Relaxed structures: Hg0.5Zn0.5Se/ZnS0.25Te0.75 on ZnS0.25Te0.75(001)

Each layer is strained to the substrate's lattice, and an alloy is one quasirandom cell.

Bulk Hg0.5Zn0.5Se, strained in its (001) plane (8 Hg, 16 Se and 8 Zn atoms), relaxed in r2SCAN+rVV10:
32
Lattice="8.3552 0 0 0 8.3552 0 0 0 11.7653" pbc="T T T"
Zn 4.214 4.223 0.66
Zn 8.308 4.221 0.658
Zn 4.213 8.304 0.668
Hg 8.305 8.301 0.66
Se 2.086 4.187 1.9
Se 6.262 4.323 2.045
Se 2.212 8.354 2.055
Se 6.125 8.233 2.195
Hg 2.148 2.154 3.599
Hg 6.223 2.153 3.575
Hg 2.149 6.213 3.634
Zn 6.239 6.23 3.593
Se 8.232 6.245 4.999
Se 0.002 2.081 5.146
Se 4.332 6.117 5.144
Se 4.186 2.217 5.298
Zn 4.225 4.218 6.698
Hg 8.29 4.206 6.729
Hg 4.217 8.295 6.657
Hg 8.285 8.288 6.69
Se 2.215 4.327 8.097
Se 2.083 8.237 8.242
Se 6.121 4.179 8.257
Se 6.251 0.001 8.386
Hg 2.154 2.149 9.631
Zn 6.229 2.123 9.641
Zn 2.13 6.238 9.629
Zn 6.226 6.236 9.636
Se -0.001 6.127 10.888
Se 8.235 2.216 11.028
Se 4.178 6.265 11.028
Se 4.321 2.086 11.177

A superlattice of the two layers (12 Hg, 6 S, 24 Se, 18 Te and 36 Zn atoms), relaxed in r2SCAN:
96
Lattice="8.3552 0 0 0 8.3552 0 0 0 35.3333" pbc="T T T"
Zn 0.016 4.045 0.499
Hg 8.301 0.026 0.648
Zn 4.158 4.195 0.629
Zn 4.184 8.314 0.743
Se 2.054 4.167 1.9
Se 6.293 4.283 1.923
Se 2.18 0.02 2.106
Se 6.138 8.259 2.2
Zn 6.255 6.187 3.518
Hg 2.165 2.177 3.64
Hg 6.235 2.201 3.57
Hg 2.091 6.207 3.629
Se 8.195 6.224 5.003
Se 4.33 6.095 5.078
Se 0 2.08 5.155
Se 4.212 2.209 5.303
Hg 4.221 8.255 6.626
Zn 4.228 4.225 6.673
Hg 8.289 4.193 6.743
Hg 8.279 8.278 6.682
Se 2.227 4.327 8.083
Se 6.111 4.18 8.244
Se 2.091 8.236 8.228
Se 6.244 0.005 8.377
Zn 6.227 2.131 9.636
Hg 2.165 2.151 9.625
Zn 2.144 6.234 9.615
Zn 6.227 6.235 9.613
Se 8.354 6.105 10.86
Se 8.234 2.24 11.019
Se 4.192 6.255 11.018
Se 4.33 2.101 11.182
Zn 4.241 4.232 12.448
Zn 8.285 4.234 12.443
Zn 4.229 8.303 12.405
Hg 8.302 8.298 12.353
Se 2.085 4.218 13.65
Se 2.204 8.338 13.74
Se 6.263 4.342 13.897
Se 6.149 8.209 13.922
Hg 2.115 2.138 15.258
Hg 6.252 2.091 15.335
Hg 2.148 6.242 15.371
Zn 6.236 6.295 15.444
Se 8.281 6.31 16.832
Se 0.042 2.061 16.913
Se 4.138 2.079 16.971
Se 4.271 6.295 16.953
Zn 8.352 4.204 18.118
Zn 4.181 4.173 18.237
Zn 4.022 0.035 18.345
Zn 0.133 8.344 18.273
S 2.047 0.019 19.696
Te 6.293 0.021 19.712
Te 2.045 4.193 19.712
Te 6.311 4.152 19.73
Zn 1.946 1.952 21.134
Zn 2.066 6.446 21.08
Zn 6.284 6.272 21.217
Zn 6.453 2.07 21.307
S 0.051 2.062 22.622
Te 4.157 2.066 22.597
Te 0.033 6.284 22.724
Te 4.143 6.292 22.693
Zn 0.004 0.2 24.069
Zn 0.019 3.969 24.056
Zn 4.178 0.05 24.218
Zn 4.162 4.13 24.177
Te 2.054 0.08 25.693
Te 6.303 0.091 25.694
Te 2.059 4.075 25.697
Te 6.294 4.094 25.701
Zn 2.065 6.256 27.083
Zn 6.29 6.289 27.129
Zn 2.083 2.07 27.388
Zn 6.259 2.063 27.415
S 4.143 2.039 28.627
S 0.025 2.053 28.635
Te 4.153 6.295 28.647
Te 0.026 6.292 28.666
Zn 0.012 3.998 29.946
Zn 4.161 3.975 29.94
Zn 0.15 0.173 30.074
Zn 4.019 0.187 30.11
S 2.063 0.128 31.498
Te 6.283 0.11 31.49
Te 2.087 4.112 31.501
Te 6.265 4.086 31.474
Zn 2.11 6.463 32.741
Zn 6.234 6.275 32.869
Zn 1.959 1.977 33.044
Zn 6.429 2.103 33.171
Te 0.029 6.193 34.31
S 0.032 2.145 34.443
Te 4.139 6.304 34.41
Te 4.172 2.039 34.52
